Relaxed point defects in UNi5 (F-43m)

Each is one defect in a periodic cell, named by the atoms that it adds and removes. Nearby atoms may have rearranged, and its site needn't be the most stable one. Unless it was free, the lattice is the bulk crystal's, which may come from another functional.

One U vacancy (Ni40U7, net moment 4.5 μB), relaxed in r2SCAN:
47
Lattice="6.7047 0 -6.7047 -6.7047 -6.7047 0 0 6.7047 -6.7047" pbc="T T T"
Ni 1.684 1.684 -11.725
Ni 5.02 5.02 -11.725
Ni 0.82 -0.82 -10.921
Ni -0.82 0.82 -10.921
Ni 4.185 2.519 -10.89
Ni 2.519 4.185 -10.89
Ni -0.83 -0.83 -9.232
Ni 0.83 0.83 -9.232
Ni 2.519 2.519 -9.224
Ni 4.185 4.185 -9.224
Ni 1.688 -1.688 -8.393
Ni -1.688 1.688 -8.393
Ni 5.02 1.684 -8.389
Ni 1.684 5.02 -8.389
Ni 0.82 -4.217 -7.525
Ni -0.83 -2.528 -7.535
Ni -2.528 -0.83 -7.535
Ni 4.217 -0.82 -7.525
Ni -4.217 0.82 -7.525
Ni 2.528 0.83 -7.535
Ni 0.83 2.528 -7.535
Ni -0.82 4.217 -7.525
U -3.352 -3.352 -6.696
U 0 0 -6.705
Ni -0.82 -4.217 -5.885
Ni 0.83 -2.528 -5.874
Ni -4.217 -0.82 -5.885
Ni 2.528 -0.83 -5.874
Ni -2.528 0.83 -5.874
Ni 4.217 0.82 -5.885
Ni -0.83 2.528 -5.874
Ni 0.82 4.217 -5.885
Ni -1.688 -1.688 -5.017
Ni 1.688 1.688 -5.017
Ni -2.515 -4.19 -4.19
Ni -4.19 -2.515 -4.19
Ni 0.83 -0.83 -4.177
Ni -0.83 0.83 -4.177
U -3.352 -6.696 -3.352
U -6.696 -3.352 -3.352
U -0.009 -3.352 -3.352
U -3.352 -0.009 -3.352
Ni -4.19 -4.19 -2.515
Ni -2.515 -2.515 -2.515
Ni -0.82 -0.82 -2.488
Ni 0.82 0.82 -2.488
U -3.352 -3.352 -0.009

One Ni vacancy (Ni39U8), relaxed in r2SCAN:
47
Lattice="6.7047 0 -6.7047 -6.7047 -6.7047 0 0 6.7047 -6.7047" pbc="T T T"
U 0.019 0.019 -13.39
U 3.333 3.333 -13.39
Ni 5.029 5.029 -11.746
Ni 0.825 -0.844 -10.882
Ni -0.844 0.825 -10.882
Ni 4.197 2.528 -10.882
Ni 2.528 4.197 -10.882
U 3.333 0.019 -10.076
U 0.019 3.333 -10.076
Ni -0.833 -0.833 -9.224
Ni 0.825 0.825 -9.213
Ni 2.528 2.528 -9.213
Ni 4.186 4.186 -9.224
Ni 1.689 -1.676 -8.381
Ni -1.676 1.689 -8.381
Ni 5.029 1.664 -8.381
Ni 1.664 5.029 -8.381
Ni 0.825 -4.177 -7.549
Ni -0.833 -2.519 -7.538
Ni -2.519 -0.833 -7.538
Ni 4.185 -0.833 -7.538
Ni -4.177 0.825 -7.549
Ni 2.522 0.83 -7.54
Ni 0.83 2.522 -7.54
Ni -0.833 4.185 -7.538
U 0.004 0.004 -6.701
U 3.348 3.348 -6.701
Ni -0.844 -4.177 -5.88
Ni 0.825 -2.508 -5.88
Ni -4.177 -0.844 -5.88
Ni 2.522 -0.835 -5.874
Ni -2.508 0.825 -5.88
Ni 4.188 0.83 -5.874
Ni -0.835 2.522 -5.874
Ni 0.83 4.188 -5.874
Ni -1.676 -1.676 -5.016
Ni 1.676 1.676 -5.029
Ni -2.517 -4.183 -4.183
Ni -4.183 -2.517 -4.183
Ni 0.83 -0.835 -4.183
Ni -0.835 0.83 -4.183
U 3.348 0.004 -3.356
U 0.004 3.348 -3.356
Ni -4.183 -4.183 -2.517
Ni -2.519 -2.519 -2.519
Ni -0.833 -0.833 -2.519
Ni 0.83 0.83 -2.517
